Relaxed structures: Fm-3m Au(111) on I41/a CaMoO4(101)

14 cells of Au(111) on 3 of CaMoO4(101), with [11-2] along [1-3-1]; the film is strained by −0.4% and −4.7% in the plane and +3.4% along its normal. The learned potential PET-MAD placed the film on the substrate, for up to three pairs of terminations. DFT then relaxed up to 6 Å on each side of the interface, with the rest of the substrate held and the rest of the film rigid, and the same atoms of each slab alone.

The interface (Au70Ca24Mo24O96), relaxed in r2SCAN+rVV10:
214
Lattice="7.8138 6.2236 0 -7.8138 6.2236 0 0 0 44.8" pbc="T T F"
O -3.681 5.68 7.191
O 1.528 5.68 7.191
O 6.738 5.68 7.191
O -1.985 3.433 7.596
O 3.224 3.433 7.596
Ca -5.158 7.452 7.617
Ca 0.052 7.452 7.617
Ca 5.261 7.452 7.617
O 0.619 9.657 7.596
O 0.702 2.511 8.108
O -1.902 8.735 8.108
O 3.307 8.735 8.108
Mo -2.643 4.871 8.36
Mo 2.566 4.871 8.36
Mo -0.039 11.095 8.36
O -6.459 5.946 8.699
O -1.25 5.946 8.699
O 3.959 5.946 8.699
O -1.248 1.038 9.444
O -3.852 7.262 9.444
O 1.357 7.262 9.444
Mo 0.012 2.276 9.7
Mo -2.593 8.499 9.7
Mo 2.616 8.499 9.7
O -3.478 4.484 9.902
O 1.731 4.484 9.902
O -0.873 10.707 9.902
O -0.824 3.67 10.424
O 4.386 3.67 10.424
O 1.781 9.893 10.424
O 1.32 1.719 10.771
O -1.284 7.942 10.771
O 3.925 7.942 10.771
Ca -5.218 5.879 10.859
Ca -0.008 5.879 10.859
Ca 5.201 5.879 10.859
Ca -2.609 3.356 12.014
Ca 2.6 3.356 12.014
Ca -0.005 9.579 12.014
O -1.257 1.324 12.103
O -3.862 7.548 12.103
O 1.348 7.548 12.103
O -7.015 5.59 12.478
O -1.805 5.59 12.478
O 3.404 5.59 12.478
O -4.41 4.781 12.851
O 0.799 4.781 12.851
O -1.805 11.005 12.851
Mo 0 0.773 13.219
Mo -2.605 6.997 13.219
Mo 2.605 6.997 13.219
O 1.262 1.987 13.54
O -1.343 8.211 13.54
O 3.867 8.211 13.54
O -1.262 3.217 14.081
O 3.947 3.217 14.081
O 1.343 9.44 14.081
Mo -5.209 4.43 14.402
Mo 0 4.43 14.402
Mo 5.209 4.43 14.402
O -3.404 6.646 14.77
O 1.805 6.646 14.77
O 7.015 6.646 14.77
O -6.008 5.838 15.143
O -0.799 5.838 15.143
O 4.41 5.838 15.143
O -3.947 3.886 15.533
O 1.262 3.886 15.533
O -1.343 10.109 15.533
Ca -5.209 8.087 15.585
Ca 0 8.087 15.585
Ca 5.209 8.087 15.585
O -1.262 3.498 16.819
O 3.947 3.498 16.819
Ca -2.605 5.52 16.767
Ca 2.605 5.52 16.767
O 1.343 9.722 16.819
Ca 0 11.744 16.767
O 0.799 1.546 17.209
O -1.805 7.77 17.209
O 3.404 7.77 17.209
O -4.41 6.961 17.582
O 0.799 6.961 17.582
O 6.008 6.961 17.582
Mo 0 2.954 17.95
Mo -2.605 9.177 17.95
Mo 2.605 9.177 17.95
O -3.947 4.167 18.271
O 1.262 4.167 18.271
O -1.343 10.391 18.271
O -6.471 5.397 18.812
O -1.262 5.397 18.812
O 3.947 5.397 18.812
Mo -5.209 6.61 19.133
Mo 0 6.61 19.133
Mo 5.209 6.61 19.133
O -0.799 2.603 19.501
O -3.404 8.826 19.501
O 1.805 8.826 19.501
O 1.805 1.794 19.874
O -0.799 8.018 19.874
O 4.41 8.018 19.874
Ca -2.598 4.036 20.334
Ca 2.609 4.034 20.332
O -3.953 6.059 20.254
O 1.257 6.061 20.253
O 6.462 6.058 20.258
Ca 0.008 10.258 20.332
Ca 0.011 1.496 21.49
Ca -2.595 7.721 21.49
Ca 2.615 7.721 21.49
O -6.508 5.67 21.57
O -1.295 5.676 21.568
O 3.907 5.676 21.567
O -4.383 3.715 21.934
O 0.827 3.716 21.932
O -1.77 9.943 21.936
O -1.748 2.9 22.381
O 3.46 2.893 22.371
O 0.855 9.115 22.397
Mo 5.211 5.122 22.649
Mo -5.208 5.118 22.659
Mo 0.001 5.119 22.658
O -3.956 6.36 22.936
O 1.25 6.364 22.936
O 6.46 6.365 22.939
O 1.268 1.412 23.623
O -1.337 7.644 23.631
O 3.885 7.645 23.633
Mo -2.57 2.546 23.928
Mo 2.629 2.536 23.915
Mo 0.034 8.746 23.939
O -5.931 4.836 24.226
O -0.727 4.843 24.224
O 4.496 4.831 24.217
O -3.269 3.977 24.663
O 1.935 3.971 24.65
O -0.647 10.172 24.706
Ca -2.635 6.179 24.806
Ca 2.594 6.162 24.789
Ca -0.029 12.387 24.793
O -1.477 1.821 25.123
O -4.101 8.033 25.108
O 1.114 7.99 25.128
Au -1.157 2.336 27.611
Au -0.046 5.002 27.589
Au 5.528 5.886 27.629
Au -4.515 6.776 27.641
Au 1.067 7.672 27.632
Au -3.381 9.449 27.622
Au -0.601 9.91 27.624
Au 2.2 10.344 27.61
Au 1.631 2.785 27.652
Au -2.832 4.561 27.651
Au 2.755 5.437 27.737
Au -7.284 6.338 27.749
Au -1.715 7.221 27.683
Au 3.856 8.105 27.652
Au -2.723 2.987 30.13
Au 0.058 3.43 30.119
Au -4.4 5.21 30.145
Au 1.174 6.104 30.138
Au 6.762 6.993 30.145
Au -3.276 7.88 30.141
Au -0.484 8.328 30.13
Au 2.3 8.768 30.127
Au -2.168 10.542 30.139
Au 2.855 3.869 30.164
Au -1.607 5.65 30.163
Au 3.981 6.548 30.173
Au -6.061 7.441 30.165
Au 0.623 10.978 30.167
Au 0.174 1.865 32.576
Au -4.291 3.643 32.576
Au -1.5 4.088 32.576
Au 1.29 4.532 32.576
Au 4.081 4.977 32.576
Au -5.965 5.866 32.576
Au -3.175 6.31 32.576
Au -0.384 6.755 32.576
Au 2.407 7.199 32.576
Au 5.197 7.644 32.576
Au -4.849 8.533 32.576
Au -2.059 8.977 32.576
Au 0.732 9.422 32.576
Au -0.942 11.645 32.576
Au -1.315 2.46 35.037
Au 1.476 2.904 35.037
Au -2.989 4.682 35.037
Au -0.199 5.127 35.037
Au 2.592 5.572 35.037
Au 5.383 6.016 35.037
Au -7.454 6.46 35.037
Au -4.664 6.905 35.037
Au -1.873 7.35 35.037
Au 0.918 7.794 35.037
Au 3.708 8.239 35.037
Au -3.547 9.572 35.037
Au -0.757 10.017 35.037
Au 2.034 10.461 35.037
Au -2.809 3.05 37.562
Au -0.018 3.495 37.562
Au 2.772 3.94 37.562
Au -4.483 5.273 37.562
Au -1.693 5.718 37.562
Au 1.098 6.162 37.562
Au 3.889 6.607 37.562
Au 6.679 7.051 37.562
Au -6.158 7.496 37.562
Au -3.367 7.941 37.562
Au -0.576 8.385 37.562
Au 2.214 8.83 37.562
Au -2.251 10.608 37.562
Au 0.54 11.052 37.562

The strained slab of Fm-3m Au(111) alone (Au70), relaxed in r2SCAN+rVV10:
70
Lattice="7.8138 6.2236 0 -7.8138 6.2236 0 0 0 23.04" pbc="T T F"
Au -1.183 2.335 6.571
Au 1.608 2.78 6.571
Au -2.857 4.558 6.571
Au -0.066 5.002 6.571
Au 2.724 5.447 6.571
Au 5.515 5.891 6.571
Au -7.322 6.336 6.571
Au -4.531 6.78 6.571
Au -1.741 7.225 6.571
Au 1.05 7.67 6.571
Au 3.84 8.114 6.571
Au -3.415 9.448 6.571
Au -0.625 9.892 6.571
Au 2.166 10.337 6.571
Au -2.694 2.95 9.088
Au 0.096 3.394 9.088
Au 2.887 3.839 9.088
Au -4.369 5.172 9.088
Au -1.578 5.617 9.088
Au 1.212 6.061 9.088
Au 4.003 6.506 9.088
Au 6.794 6.95 9.088
Au -6.043 7.395 9.088
Au -3.253 7.84 9.088
Au -0.462 8.284 9.088
Au 2.329 8.729 9.088
Au -2.136 10.507 9.088
Au 0.654 10.951 9.088
Au 0.27 1.781 11.521
Au -4.195 3.559 11.521
Au -1.404 4.003 11.521
Au 1.387 4.448 11.521
Au 4.177 4.893 11.521
Au -5.869 5.782 11.521
Au -3.078 6.226 11.521
Au -0.288 6.671 11.521
Au 2.503 7.115 11.521
Au 5.294 7.56 11.521
Au -4.753 8.449 11.521
Au -1.962 8.893 11.521
Au 0.829 9.338 11.521
Au -0.846 11.561 11.521
Au -1.218 2.376 13.981
Au 1.572 2.82 13.981
Au -2.893 4.598 13.981
Au -0.102 5.043 13.981
Au 2.689 5.487 13.981
Au 5.479 5.932 13.981
Au -7.358 6.376 13.981
Au -4.567 6.821 13.981
Au -1.776 7.266 13.981
Au 1.014 7.71 13.981
Au 3.805 8.155 13.981
Au -3.451 9.488 13.981
Au -0.66 9.933 13.981
Au 2.13 10.377 13.981
Au -2.712 2.966 16.506
Au 0.078 3.411 16.506
Au 2.869 3.856 16.506
Au -4.387 5.189 16.506
Au -1.596 5.634 16.506
Au 1.195 6.078 16.506
Au 3.985 6.523 16.506
Au 6.776 6.967 16.506
Au -6.061 7.412 16.506
Au -3.271 7.856 16.506
Au -0.48 8.301 16.506
Au 2.311 8.745 16.506
Au -2.154 10.524 16.506
Au 0.636 10.968 16.506
